Relaxed point defects in AgCNS (C2/c)

Each is one defect in a periodic cell, named by the atoms that it adds and removes. Nearby atoms may have rearranged, and its site needn't be the most stable one. Unless it was free, the lattice is the bulk crystal's, which may come from another functional.

One N vacancy (Ag16C16N15S16, charge -1), loosely relaxed in r2SCAN:
63
Lattice="-0.5514 8.0753 8.1215 0.5514 8.0753 -8.1215 -8.1719 0 -8.0993" pbc="T T T"
Ag -7.588 7.838 -11.586
C -7.294 9.923 -11.604
S -6.428 11.176 -11.068
S -5.79 7.878 -9.554
Ag -4.903 10.535 -9.306
C -4.756 6.924 -8.75
N -4.014 6.138 -8.281
N -3.463 9.864 -7.84
N -7.77 5.686 -7.686
Ag -7.118 9.098 -7.622
N -7.74 13.804 -7.628
C -2.722 9.13 -7.3
Ag -7.299 1.317 -7.237
C -7.051 4.918 -7.171
Ag -2.697 5.099 -7.083
C -7.012 13.024 -7.139
S -1.686 8.153 -6.492
S -6.019 11.925 -6.451
S -6.073 3.819 -6.449
S -6.004 15.945 -5.836
S -1.971 11.984 -5.747
S -6.244 7.845 -5.643
S -1.495 3.861 -5.458
C -5.055 0.873 -5.062
Ag -0.485 9.922 -5.11
Ag -4.891 5.298 -4.981
C -5.237 8.94 -4.96
Ag -4.832 13.356 -4.864
C -0.686 5.083 -4.717
N -4.351 1.637 -4.517
N -4.51 9.717 -4.47
N -0.108 5.941 -4.166
N -3.722 6.345 -3.614
N -7.819 10.473 -3.619
N -3.541 14.519 -3.614
Ag -3.336 2.89 -3.16
Ag -7.884 7.039 -3.206
Ag -3.23 10.874 -3.206
C -7.131 11.258 -3.086
C -2.852 15.305 -3.086
C -3.115 7.162 -3.027
S -6.194 12.386 -2.37
S -2.283 8.292 -2.203
S -6.587 8.343 -1.661
S -2.172 4.31 -1.588
S -2.032 12.301 -1.643
C -5.655 7.187 -0.978
C -1.148 3.224 -0.917
C -1.113 11.19 -0.868
Ag -0.855 6.915 -0.798
Ag -5.007 11.059 -0.752
Ag -0.847 15.146 -0.577
N -4.948 6.409 -0.465
N -0.392 2.461 -0.444
N -0.449 10.414 -0.294
N -3.834 9.832 0.496
Ag -3.689 5.214 0.708
C -3.122 9.054 1.005
S -2.172 7.924 1.71
C -1.509 4.961 3.124
Ag -0.824 9.338 3.129
N -0.809 5.718 3.675
S -2.442 8.351 5.742

One N vacancy (Ag16C16N15S16, charge -2, atomic moments summing to 0.5 μB), loosely relaxed in r2SCAN:
63
Lattice="-0.5514 8.0753 8.1215 0.5514 8.0753 -8.1215 -8.1719 0 -8.0993" pbc="T T T"
C -7.263 10.081 -11.653
Ag -7.678 8.009 -11.594
S -6.644 11.376 -10.784
S -5.673 7.965 -9.715
Ag -4.91 10.676 -9.258
C -4.649 7.015 -8.88
N -3.911 6.255 -8.37
N -3.46 9.928 -7.854
Ag -7.083 9.043 -7.816
N -7.638 5.731 -7.746
N -7.765 13.814 -7.654
C -2.71 9.204 -7.311
C -6.897 4.988 -7.214
C -7.043 13.037 -7.153
Ag -7.075 1.624 -7.107
Ag -2.679 5.127 -7.14
S -5.865 3.974 -6.462
S -1.674 8.252 -6.481
S -6.056 11.947 -6.445
S -5.972 15.95 -5.858
S -6.234 7.858 -5.759
S -2.069 11.99 -5.764
S -1.502 3.95 -5.457
Ag -0.401 10.084 -5.179
C -5.027 0.834 -5.02
C -5.264 8.954 -5.039
Ag -4.812 13.449 -4.954
C -0.725 5.202 -4.738
N -4.545 9.72 -4.518
N -4.31 1.558 -4.441
N -0.165 6.084 -4.2
N -7.855 10.476 -3.663
N -3.876 6.138 -3.626
N -3.499 14.503 -3.618
Ag -5.472 4.715 -3.534
Ag -7.52 6.772 -3.439
Ag -3.282 10.755 -3.154
Ag -3.282 2.813 -3.094
C -3.259 6.98 -3.075
C -7.152 11.242 -3.12
C -2.796 15.284 -3.098
S -6.195 12.345 -2.392
S -2.386 8.127 -2.318
S -6.677 8.281 -1.711
S -2.079 4.3 -1.598
S -2.098 12.21 -1.634
C -5.695 7.195 -0.992
C -1.057 3.23 -0.903
Ag -0.743 6.891 -0.944
C -1.198 11.102 -0.832
Ag -5.119 10.999 -0.692
N -4.965 6.445 -0.47
Ag -0.902 15.224 -0.465
N -0.311 2.458 -0.427
N -0.54 10.339 -0.235
N -3.856 9.76 0.48
Ag -3.662 5.245 0.631
C -3.124 8.991 0.976
S -2.151 7.866 1.653
C -1.545 4.948 3.048
Ag -0.808 9.176 3.185
N -0.833 5.731 3.549
S -2.366 8.323 5.711

One S vacancy (Ag16C16N16S15, charge -2), relaxed in r2SCAN:
63
Lattice="-0.5514 8.0753 8.1215 0.5514 8.0753 -8.1215 -8.1719 0 -8.0993" pbc="T T T"
S -5.96 7.829 -13.724
N -7.549 10.751 -12.017
C -6.849 11.456 -11.387
Ag -5.623 8.071 -10.094
Ag -7.88 6.452 -9.827
C -4.184 6.865 -9.17
Ag -5.072 10.672 -8.831
N -3.818 6.108 -8.357
Ag -7.531 8.815 -8.284
N -7.822 5.419 -7.888
N -3.457 9.704 -7.76
N -7.896 13.834 -7.669
C -7.074 4.741 -7.287
C -2.684 8.983 -7.244
C -7.177 13.04 -7.193
Ag -7.813 1.135 -7.148
Ag -2.768 5.129 -6.872
S -6.072 3.723 -6.489
S -1.603 8.003 -6.522
S -6.209 11.91 -6.512
S -6.404 7.871 -5.963
S -1.852 11.91 -5.744
S -1.705 3.7 -5.329
C -5.434 8.978 -5.251
Ag -4.916 13.295 -4.982
C -5.523 0.83 -4.884
Ag -5.049 5.266 -4.944
N -4.756 9.785 -4.733
C -0.866 4.812 -4.45
N -4.804 1.581 -4.336
N -3.53 14.585 -4.005
N -0.253 5.559 -3.785
N -3.769 6.511 -3.828
N -7.85 10.395 -3.63
Ag -3.281 10.844 -3.499
C -2.835 15.336 -3.434
C -3.198 7.371 -3.264
Ag -3.592 2.841 -3.143
Ag -7.744 6.869 -3.145
C -7.123 11.173 -3.141
Ag 0.121 8.806 -2.955
S -6.145 12.31 -2.479
S -6.404 4.327 -2.377
S -2.425 8.516 -2.413
S -2.179 12.387 -1.846
S -6.583 8.32 -1.592
S -2.44 4.245 -1.542
C -1.387 3.141 -0.948
C -1.271 11.375 -0.941
C -5.628 7.229 -0.838
Ag -4.92 11.074 -0.785
Ag -1.065 14.991 -0.803
N -0.602 2.381 -0.52
N -4.929 6.459 -0.298
N -0.617 10.682 -0.25
N -3.855 9.807 0.554
Ag -3.564 5.287 0.828
C -3.067 9.007 0.899
S -1.992 7.871 1.364
Ag -0.631 9.091 3.022
C -1.453 4.967 3.074
N -0.752 5.762 3.575
S -2.442 8.333 5.482

One S vacancy (Ag16C16N16S15, charge -1, atomic moments summing to 0.6 μB), loosely relaxed in r2SCAN:
63
Lattice="-0.5514 8.0753 8.1215 0.5514 8.0753 -8.1215 -8.1719 0 -8.0993" pbc="T T T"
S -5.682 7.832 -13.907
N -7.479 10.146 -11.86
C -6.834 10.975 -11.329
Ag -6.23 8.177 -9.646
C -4.601 6.979 -9.179
Ag -4.782 10.733 -8.928
N -3.986 6.198 -8.565
N -7.867 5.668 -7.775
N -7.739 13.766 -7.755
N -3.407 9.658 -7.738
Ag -7.399 1.132 -7.421
Ag -7.459 9.335 -7.394
C -7.114 4.926 -7.266
C -2.637 8.917 -7.248
C -7.047 12.987 -7.22
Ag -2.757 5.353 -7.1
S -6.114 3.836 -6.559
S -1.578 7.901 -6.55
S -6.093 11.879 -6.484
S -6.291 7.848 -5.831
S -1.846 11.801 -5.765
S -1.686 3.897 -5.513
C -5.332 8.939 -5.074
C -5.3 0.866 -5.032
Ag -4.956 5.209 -4.965
C -0.817 5.091 -4.791
Ag -4.963 13.289 -4.828
N -4.62 1.643 -4.474
N -4.645 9.719 -4.534
N -0.184 5.945 -4.292
N -3.528 14.539 -3.865
N -3.734 6.379 -3.712
Ag 0.123 8.039 -3.696
N -7.907 10.43 -3.683
Ag -3.305 10.964 -3.425
C -2.859 15.312 -3.295
Ag -3.42 2.873 -3.239
Ag -7.758 6.844 -3.238
C -7.228 11.238 -3.175
C -3.139 7.212 -3.138
S -6.31 12.417 -2.502
S -6.48 4.033 -2.44
S -2.31 8.371 -2.345
S -2.132 12.417 -1.85
S -6.5 8.215 -1.709
S -2.249 4.251 -1.636
C -1.222 3.147 -0.993
C -5.579 7.087 -0.961
C -1.263 11.349 -0.976
Ag -0.621 7.202 -0.907
Ag -4.992 11.211 -0.829
Ag -0.926 15.011 -0.764
N -0.47 2.374 -0.534
N -4.894 6.31 -0.414
N -0.646 10.624 -0.292
N -3.928 9.872 0.42
Ag -3.675 5.08 0.82
C -3.217 9.078 0.908
S -2.25 7.931 1.56
C -1.454 4.86 3.061
Ag -1.04 9.228 3.234
N -0.752 5.639 3.585
S -2.471 8.336 5.597

One Ag vacancy (Ag15C16N16S16, charge -1), loosely relaxed in r2SCAN:
63
Lattice="-0.5514 8.0753 8.1215 0.5514 8.0753 -8.1215 -8.1719 0 -8.0993" pbc="T T T"
S -5.688 7.876 -13.812
N -7.389 10.469 -12.094
Ag -7.053 7.015 -11.535
C -6.728 11.195 -11.449
S -5.993 8.308 -9.76
C -4.992 7.214 -9.07
Ag -4.654 10.857 -8.987
N -4.269 6.435 -8.575
N -7.678 5.713 -7.68
N -3.398 9.701 -7.715
N -7.736 13.737 -7.697
Ag -2.948 5.346 -7.317
Ag -7.386 9.234 -7.298
C -6.947 4.936 -7.193
C -2.664 8.931 -7.217
C -7.012 12.973 -7.183
S -5.954 3.816 -6.532
S -1.654 7.873 -6.491
S -6.016 11.889 -6.467
Ag 0.371 9.599 -6.068
S -1.873 3.799 -5.715
S -6.228 7.826 -5.688
S -1.945 11.893 -5.651
C -0.9 4.893 -4.978
C -5.244 0.856 -4.947
C -5.277 8.93 -4.941
Ag -4.942 13.433 -4.878
Ag -4.801 5.15 -4.849
N -4.524 1.625 -4.428
N -0.199 5.657 -4.435
N -4.587 9.703 -4.396
N -3.589 6.39 -3.645
N -7.989 10.47 -3.647
N -3.599 14.521 -3.633
Ag -3.257 2.778 -3.169
Ag -7.739 6.865 -3.166
Ag -3.314 10.922 -3.214
C -2.869 7.169 -3.144
C -7.284 11.246 -3.125
C -2.892 15.301 -3.12
S -6.37 4.19 -2.469
S -1.881 8.277 -2.458
S -6.316 12.354 -2.409
S -2.06 4.176 -1.576
S -6.571 8.272 -1.568
S -2.128 12.34 -1.637
Ag -0.731 6.869 -0.873
C -5.571 7.156 -0.912
C -1.146 11.234 -0.94
Ag -5.16 10.942 -0.806
C -1.152 3.1 -0.717
Ag -0.832 15.09 -0.667
N -4.837 6.376 -0.433
N -0.425 10.458 -0.437
N -0.488 2.375 -0.073
N -3.885 9.717 0.38
Ag -3.613 5.133 0.777
C -3.179 8.944 0.904
S -2.211 7.842 1.631
C -1.507 4.93 3.153
Ag -1.042 9.239 3.227
N -0.784 5.703 3.656
S -2.458 8.325 5.709

One interstitial N atom (Ag16C16N17S16, charge +1), loosely relaxed in r2SCAN:
65
Lattice="-0.5514 8.0753 8.1215 0.5514 8.0753 -8.1215 -8.1719 0 -8.0993" pbc="T T T"
N -6.072 7.949 -14.497
S -5.532 7.478 -13.192
N -7.275 10.441 -11.821
C -6.594 11.24 -11.3
Ag -7.242 6.783 -11.115
S -5.967 8.285 -9.716
C -4.944 7.193 -9.039
Ag -4.612 11.027 -8.806
N -4.191 6.443 -8.549
N -3.272 9.718 -7.802
N -7.684 13.614 -7.841
N -7.701 5.762 -7.723
Ag -2.913 5.13 -7.463
Ag -7.818 1.172 -7.352
C -2.534 8.982 -7.27
Ag -7.366 9.264 -7.289
C -6.96 12.892 -7.274
C -7.005 4.96 -7.227
S -6.04 3.837 -6.524
S -1.505 7.937 -6.532
S -5.99 11.806 -6.516
S -6.156 7.837 -5.754
S -1.904 3.83 -5.664
S -1.888 11.876 -5.74
Ag -4.778 5.406 -5.134
C -0.929 4.941 -4.959
C -5.218 8.964 -5.018
Ag -4.56 13.037 -4.948
Ag -0.634 9.416 -4.792
N -4.545 9.76 -4.485
N -0.229 5.721 -4.436
C -5.034 0.721 -4.317
N -4.348 1.656 -4.218
N -3.587 6.543 -3.772
N -7.939 10.489 -3.774
N -3.513 14.411 -3.675
Ag -7.502 6.899 -3.448
Ag -3.552 3.398 -3.246
C -2.889 7.311 -3.23
C -7.253 11.257 -3.219
C -2.783 15.192 -3.187
Ag -3.407 10.854 -3.073
S -6.186 4.287 -2.462
S -1.925 8.404 -2.473
S -6.282 12.347 -2.467
S -6.509 8.335 -1.736
S -2.156 4.561 -1.615
S -2.145 12.323 -1.62
C -1.218 3.369 -1.001
Ag -0.552 14.92 -1.035
C -5.579 7.259 -0.925
C -1.168 11.208 -0.923
Ag -0.898 7.01 -0.707
Ag -5.31 10.909 -0.738
N -0.524 2.544 -0.545
N -0.448 10.417 -0.444
N -4.911 6.499 -0.333
N -3.981 9.743 0.469
Ag -3.49 5.27 0.698
C -3.239 8.959 0.924
S -2.228 7.843 1.581
C -1.421 4.872 3.099
Ag -1.057 9.205 3.229
N -0.679 5.62 3.607
S -2.378 8.261 5.603

One interstitial N atom (Ag16C16N17S16, charge +3), loosely relaxed in r2SCAN:
65
Lattice="-0.5514 8.0753 8.1215 0.5514 8.0753 -8.1215 -8.1719 0 -8.0993" pbc="T T T"
S -5.886 7.824 -13.71
N -7.331 10.912 -11.44
Ag -7.187 6.598 -11.119
C -6.45 11.568 -10.915
S -6.029 8.17 -9.665
C -5.015 7.079 -8.976
Ag -4.165 11.356 -8.703
N -4.292 6.304 -8.478
N -7.574 13.754 -7.931
N -7.803 5.613 -7.694
N -3.283 9.637 -7.685
Ag -7.267 9.123 -7.362
C -6.852 13.001 -7.399
Ag -7.449 1.125 -7.297
Ag -3.01 5.044 -7.338
C -2.591 8.789 -7.268
C -7.064 4.873 -7.168
S -1.658 7.549 -6.727
S -5.845 11.907 -6.688
S -6.058 3.794 -6.441
S -1.914 3.656 -5.638
S -6.177 7.814 -5.6
S -1.816 12.039 -5.648
Ag -4.819 5.256 -5.052
C -5.48 0.864 -4.852
C -0.955 4.785 -4.927
Ag -0.365 8.599 -4.906
C -5.184 8.94 -4.927
Ag -4.855 13.214 -4.86
N -0.274 5.59 -4.415
N -4.484 9.732 -4.422
N -4.806 1.663 -4.325
N -3.577 6.312 -3.752
N -3.629 14.568 -3.762
N -0.127 10.331 -3.719
N -7.889 10.451 -3.708
Ag -3.17 10.926 -3.26
C -2.912 15.343 -3.256
Ag -7.645 7.077 -3.168
C -2.901 7.093 -3.203
C -7.199 11.26 -3.22
Ag -3.34 2.598 -3.122
S -5.822 4.486 -2.487
S -1.928 8.194 -2.485
S -6.23 12.386 -2.516
S -2.257 4.18 -1.626
S -6.507 8.425 -1.531
S -2.153 12.292 -1.53
C -1.231 3.124 -0.89
Ag -5.113 10.968 -0.888
Ag -0.801 15.023 -0.885
C -5.486 7.35 -0.824
C -1.149 11.19 -0.833
Ag -0.916 6.87 -0.715
N -0.476 2.398 -0.372
N -4.737 6.61 -0.31
N -0.414 10.43 -0.33
N -3.921 9.767 0.405
C -3.185 9.001 0.896
Ag -3.487 5.533 1.026
S -2.163 7.917 1.597
Ag -0.958 9.385 3.07
C -1.372 5.017 3.242
N -0.626 5.718 3.813
S -2.463 8.383 5.549

One interstitial N atom (Ag16C16N17S16, charge -1), loosely relaxed in r2SCAN:
65
Lattice="-0.5514 8.0753 8.1215 0.5514 8.0753 -8.1215 -8.1719 0 -8.0993" pbc="T T T"
S -6.317 7.288 -13.66
N -7.392 10.553 -11.91
C -6.679 11.296 -11.352
Ag -7.123 7.004 -11.225
S -5.906 8.414 -9.599
C -4.917 7.282 -8.961
Ag -4.619 10.928 -8.896
N -4.203 6.461 -8.523
N -7.717 13.476 -7.985
N -7.694 5.772 -7.732
N -3.297 9.729 -7.677
Ag -7.118 1.582 -7.525
C -7.006 12.769 -7.383
Ag -2.926 5.3 -7.254
Ag -7.323 9.386 -7.273
C -6.929 5.047 -7.22
C -2.564 8.921 -7.249
S -1.536 7.811 -6.631
S -5.896 3.99 -6.523
S -6.005 11.791 -6.535
N -5.908 0.574 -6.047
S -1.824 3.796 -5.693
S -6.266 7.86 -5.659
S -1.911 11.828 -5.681
C -5.127 1.149 -5.216
Ag -0.19 8.995 -4.953
C -5.28 8.947 -4.937
C -0.931 4.834 -4.79
Ag -4.829 5.321 -4.824
Ag -5.282 13.651 -4.701
N -4.343 1.703 -4.527
N -4.574 9.724 -4.418
N -0.305 5.525 -4.08
N -3.579 6.542 -3.652
N -7.926 10.434 -3.673
N -3.498 14.426 -3.675
Ag -3.259 11.027 -3.372
Ag -7.658 6.835 -3.263
Ag -3.363 2.953 -3.171
C -2.844 7.313 -3.169
C -2.823 15.24 -3.168
C -7.239 11.22 -3.144
S -6.255 4.295 -2.471
S -1.844 8.417 -2.495
S -6.288 12.347 -2.427
S -6.5 8.279 -1.678
S -2.181 12.339 -1.634
S -2.326 4.36 -1.522
C -1.216 11.205 -0.958
C -1.243 3.282 -0.939
C -5.59 7.197 -0.855
Ag -5.034 10.955 -0.886
Ag -0.774 7.056 -0.782
Ag -0.704 14.994 -0.825
N -0.454 2.524 -0.521
N -0.521 10.389 -0.483
N -4.915 6.437 -0.273
N -3.833 9.727 0.346
C -3.143 8.942 0.871
Ag -3.866 5.147 1.044
S -2.195 7.824 1.598
C -1.483 4.878 3.115
Ag -1.072 9.243 3.243
N -0.757 5.659 3.602
S -2.427 8.308 5.651

One interstitial Ag atom (Ag17C16N16S16, charge +1), loosely relaxed in r2SCAN:
65
Lattice="-0.5514 8.0753 8.1215 0.5514 8.0753 -8.1215 -8.1719 0 -8.0993" pbc="T T T"
S -5.731 7.818 -13.787
N -7.456 10.454 -11.719
Ag -7.065 6.89 -11.38
C -6.795 11.228 -11.142
S -5.932 8.314 -9.772
C -4.915 7.223 -9.089
Ag -4.701 10.948 -8.754
N -4.166 6.468 -8.601
N -7.642 5.696 -7.806
N -3.353 9.714 -7.674
N -7.705 13.804 -7.735
Ag -2.526 5.504 -7.623
Ag -7.331 9.22 -7.413
Ag -7.601 1.122 -7.166
C -2.631 8.943 -7.17
C -7.017 13.019 -7.2
C -7.07 4.932 -7.13
S -1.627 7.855 -6.465
S -6.086 11.893 -6.458
Ag -3.952 3.542 -6.198
S -6.419 3.805 -6.133
S -6.242 7.833 -5.735
S -1.822 11.885 -5.737
C -5.316 0.859 -4.973
C -0.818 4.91 -5.045
C -5.27 8.932 -5.006
Ag -4.893 13.257 -4.831
Ag -0.646 9.174 -4.646
N -4.599 1.669 -4.504
N -4.562 9.704 -4.483
Ag -5.294 5.31 -4.426
N -0.244 5.665 -4.36
N -3.668 6.457 -3.676
N -7.955 10.473 -3.684
N -3.601 14.54 -3.736
Ag -3.194 10.974 -3.474
Ag -7.645 6.988 -3.302
C -7.238 11.234 -3.158
C -2.901 15.312 -3.202
C -2.957 7.214 -3.138
Ag -3.448 2.706 -3.049
S -1.989 8.317 -2.403
S -6.249 12.316 -2.418
S -6.436 4.268 -2.236
S -2.06 12.328 -1.795
S -2.199 4.23 -1.658
S -6.493 8.332 -1.621
Ag -5.004 10.736 -1.073
C -1.123 11.21 -1.053
C -1.216 3.14 -0.923
Ag -0.723 6.895 -0.916
C -5.535 7.213 -0.903
Ag -0.712 15.013 -0.921
N -0.436 10.422 -0.521
N -0.495 2.382 -0.395
N -4.842 6.43 -0.374
N -3.876 9.734 0.444
Ag -3.606 5.185 0.817
C -3.145 8.925 0.9
S -2.167 7.814 1.574
S -2.034 11.882 2.06
C -1.442 4.934 3.131
Ag -0.948 9.202 3.173
N -0.753 5.715 3.67
S -2.488 8.345 5.653

N in place of one S atom (Ag16C16N17S15, charge -1), loosely relaxed in r2SCAN:
64
Lattice="-0.5514 8.0753 8.1215 0.5514 8.0753 -8.1215 -8.1719 0 -8.0993" pbc="T T T"
S -5.694 7.869 -13.816
N -7.385 10.497 -11.826
C -6.694 11.26 -11.269
Ag -6.999 6.842 -11.149
N -5.705 7.803 -9.773
C -4.953 7.049 -9.096
Ag -7.051 9.126 -8.952
Ag -4.679 10.895 -8.864
N -4.187 6.316 -8.541
N -7.834 5.636 -7.717
N -3.411 9.689 -7.672
N -7.739 13.796 -7.668
Ag -7.348 1.173 -7.358
C -7.104 4.894 -7.181
Ag -3.036 5.287 -7.168
C -2.673 8.931 -7.169
C -7.04 13.013 -7.145
S -1.649 7.868 -6.459
S -6.119 3.836 -6.406
S -6.095 11.892 -6.42
S -6.348 7.873 -5.674
S -1.807 3.888 -5.584
S -1.917 11.846 -5.642
Ag -5.036 5.509 -4.969
C -5.298 0.896 -4.944
C -5.336 8.915 -4.933
Ag -0.447 9.235 -4.907
Ag -4.886 13.324 -4.875
C -0.852 4.999 -4.842
N -4.611 1.676 -4.404
N -4.615 9.683 -4.415
N -0.154 5.771 -4.301
N -3.605 14.547 -3.725
N -3.637 6.406 -3.623
N -7.929 10.481 -3.592
Ag -7.598 6.89 -3.274
Ag -3.375 2.936 -3.237
C -2.908 15.307 -3.172
C -2.977 7.235 -3.121
Ag -3.501 10.982 -3.126
C -7.196 11.219 -3.053
S -6.297 4.273 -2.372
S -2.043 8.371 -2.407
S -6.209 12.303 -2.321
S -2.211 4.269 -1.592
S -6.493 8.298 -1.597
S -2.194 12.346 -1.572
C -1.145 11.261 -0.969
C -1.213 3.163 -0.912
C -5.524 7.201 -0.87
Ag -0.832 6.941 -0.839
Ag -0.825 14.951 -0.83
N -0.374 10.497 -0.519
Ag -5.141 11.064 -0.535
N -0.486 2.382 -0.427
N -4.809 6.433 -0.348
N -3.87 9.757 0.56
Ag -3.575 5.199 0.852
C -3.124 8.977 1.017
S -2.107 7.858 1.637
C -1.493 4.868 3.208
Ag -0.857 9.157 3.259
N -0.787 5.629 3.75
S -2.488 8.325 5.689

N in place of one Ag atom (Ag15C16N17S16, charge -2), loosely relaxed in r2SCAN:
64
Lattice="-0.5514 8.0753 8.1215 0.5514 8.0753 -8.1215 -8.1719 0 -8.0993" pbc="T T T"
S -5.655 7.673 -13.651
Ag -7.743 9.745 -13.743
N -7.374 10.432 -11.756
Ag -7.206 6.98 -11.372
C -6.699 11.225 -11.208
S -6.039 8.283 -9.722
C -5.068 7.139 -9.073
Ag -4.278 11.105 -8.944
N -4.373 6.304 -8.63
N -3.466 9.557 -7.698
N -7.717 13.683 -7.71
N -7.713 5.767 -7.612
Ag -2.953 5.369 -7.287
Ag -7.334 9.235 -7.296
C -6.993 4.965 -7.15
C -2.79 8.759 -7.157
C -6.958 12.948 -7.202
S -6.012 3.824 -6.502
S -5.921 11.892 -6.497
S -1.887 7.648 -6.382
S -1.906 3.752 -5.703
S -6.207 7.838 -5.673
S -1.814 11.85 -5.699
C -5.24 8.946 -4.959
C -5.23 0.73 -4.87
C -0.954 4.834 -4.925
Ag -4.864 5.184 -4.856
Ag -4.871 13.427 -4.853
N -4.536 1.559 -4.411
N -0.278 5.609 -4.366
N -4.536 9.727 -4.444
N -7.86 10.457 -3.782
N -3.719 6.452 -3.618
N -3.442 14.439 -3.57
Ag -3.303 2.899 -3.287
Ag -3.299 10.916 -3.191
C -7.204 11.241 -3.211
Ag -7.793 6.9 -3.073
C -2.978 7.209 -3.116
C -2.769 15.273 -3.091
S -1.954 8.268 -2.409
S -6.282 12.352 -2.445
S -6.328 4.278 -2.346
S -6.418 8.351 -1.702
S -2.277 4.21 -1.554
S -2.135 12.32 -1.601
C -0.93 3.28 -1.088
Ag -0.969 6.601 -0.891
C -5.527 7.255 -0.89
C -1.181 11.208 -0.877
Ag -5.163 10.956 -0.78
N -0.483 10.425 -0.356
Ag -0.492 15.452 -0.407
N -0.673 2.37 -0.323
N -4.884 6.484 -0.283
N -0.204 1.457 0.33
N -3.923 9.733 0.454
Ag -3.522 5.204 0.782
C -3.216 8.942 0.952
S -2.242 7.83 1.649
C -1.432 4.889 3.169
Ag -1.066 9.211 3.272
N -0.737 5.664 3.71
S -2.379 8.365 5.678

N in place of one Ag atom (Ag15C16N17S16, charge -1, atomic moments summing to 0.7 μB), loosely relaxed in r2SCAN:
64
Lattice="-0.5514 8.0753 8.1215 0.5514 8.0753 -8.1215 -8.1719 0 -8.0993" pbc="T T T"
S -5.681 7.703 -13.696
N -7.401 10.416 -11.883
Ag -7.142 6.999 -11.418
C -6.727 11.178 -11.296
S -6.011 8.315 -9.693
C -5.005 7.205 -9.034
Ag -4.633 10.856 -8.914
N -4.277 6.416 -8.563
N -7.711 5.676 -7.691
N -3.351 9.684 -7.687
N -7.73 13.749 -7.708
Ag -2.879 5.327 -7.343
C -6.976 4.921 -7.174
Ag -7.397 9.295 -7.22
C -7.017 12.987 -7.174
C -2.685 8.884 -7.141
S -5.979 3.834 -6.465
S -1.77 7.782 -6.363
S -6.038 11.907 -6.421
S -1.87 3.79 -5.723
S -6.185 7.846 -5.69
S -1.83 11.834 -5.701
Ag 0.199 9.302 -5.577
C -5.238 8.963 -4.954
C -5.264 0.743 -4.887
C -0.923 4.864 -4.929
Ag -4.802 5.239 -4.916
Ag -4.966 13.407 -4.778
N -4.573 1.564 -4.413
N -4.551 9.746 -4.418
N -0.252 5.625 -4.345
N -3.641 6.437 -3.615
N -7.94 10.448 -3.616
N -3.487 14.435 -3.579
Ag -3.413 2.949 -3.297
Ag -7.616 6.82 -3.234
Ag -3.286 10.948 -3.205
C -2.918 7.21 -3.11
C -7.251 11.234 -3.087
C -2.815 15.266 -3.094
S -6.36 4.202 -2.375
S -1.926 8.304 -2.409
S -6.304 12.363 -2.37
S -2.236 4.279 -1.652
S -6.37 8.27 -1.708
S -2.105 12.361 -1.619
C -1.313 3.157 -0.947
C -5.493 7.146 -0.913
C -1.162 11.235 -0.9
Ag -0.801 6.891 -0.804
Ag -5.094 11.009 -0.748
Ag -0.396 15.434 -0.675
N -0.471 10.442 -0.383
N -0.677 2.356 -0.322
N -4.846 6.363 -0.326
N -0.054 1.478 0.27
N -3.891 9.718 0.437
Ag -3.652 5.175 0.945
C -3.178 8.941 0.948
S -2.201 7.834 1.653
C -1.417 4.876 3.132
Ag -1.092 9.213 3.342
N -0.711 5.653 3.651
S -2.442 8.369 5.682

N in place of one C atom (Ag16C15N17S16, charge +1), loosely relaxed in r2SCAN:
64
Lattice="-0.5514 8.0753 8.1215 0.5514 8.0753 -8.1215 -8.1719 0 -8.0993" pbc="T T T"
S -5.896 7.919 -13.734
N -7.346 10.684 -11.719
N -6.648 11.386 -11.15
Ag -7.09 6.569 -11.082
S -5.979 8.233 -9.68
C -4.933 7.177 -8.996
Ag -4.481 11.101 -8.715
N -4.197 6.399 -8.521
N -7.71 13.737 -7.754
N -7.808 5.679 -7.688
N -3.307 9.66 -7.637
Ag -7.411 1.183 -7.398
Ag -2.823 5.2 -7.419
Ag -7.365 9.191 -7.355
C -7.07 4.927 -7.177
C -2.574 8.869 -7.181
C -6.993 12.979 -7.222
S -1.581 7.715 -6.581
S -6.054 3.859 -6.466
S -6.002 11.877 -6.516
S -1.863 3.729 -5.696
S -1.891 11.909 -5.684
S -6.282 7.829 -5.644
Ag -4.744 5.369 -5.13
C -5.435 0.922 -4.895
C -0.893 4.801 -4.922
C -5.304 8.943 -4.934
Ag -4.791 13.239 -4.908
Ag -0.177 8.68 -4.668
N -4.72 1.692 -4.38
N -0.197 5.567 -4.37
N -4.597 9.715 -4.412
N -3.565 6.481 -3.769
N -7.946 10.456 -3.658
N -3.642 14.573 -3.731
C -2.84 7.248 -3.264
Ag -3.316 2.788 -3.224
Ag -7.811 7.107 -3.249
Ag -3.38 10.972 -3.201
C -2.926 15.336 -3.206
C -7.236 11.233 -3.144
S -1.832 8.338 -2.551
S -6.265 12.35 -2.425
S -6.278 4.318 -2.261
S -2.276 4.272 -1.622
S -6.552 8.345 -1.574
S -2.124 12.344 -1.641
C -1.127 11.224 -0.974
C -1.249 3.201 -0.926
C -5.577 7.195 -0.933
Ag -0.9 6.931 -0.764
Ag -0.827 15.025 -0.807
Ag -5.219 11.041 -0.673
N -4.863 6.382 -0.475
N -0.394 10.438 -0.503
N -0.499 2.453 -0.429
N -3.95 9.701 0.413
Ag -3.521 5.328 0.826
C -3.222 8.924 0.899
S -2.211 7.829 1.585
Ag -1.045 9.319 3.145
C -1.471 4.92 3.19
N -0.752 5.668 3.736
S -2.505 8.364 5.642
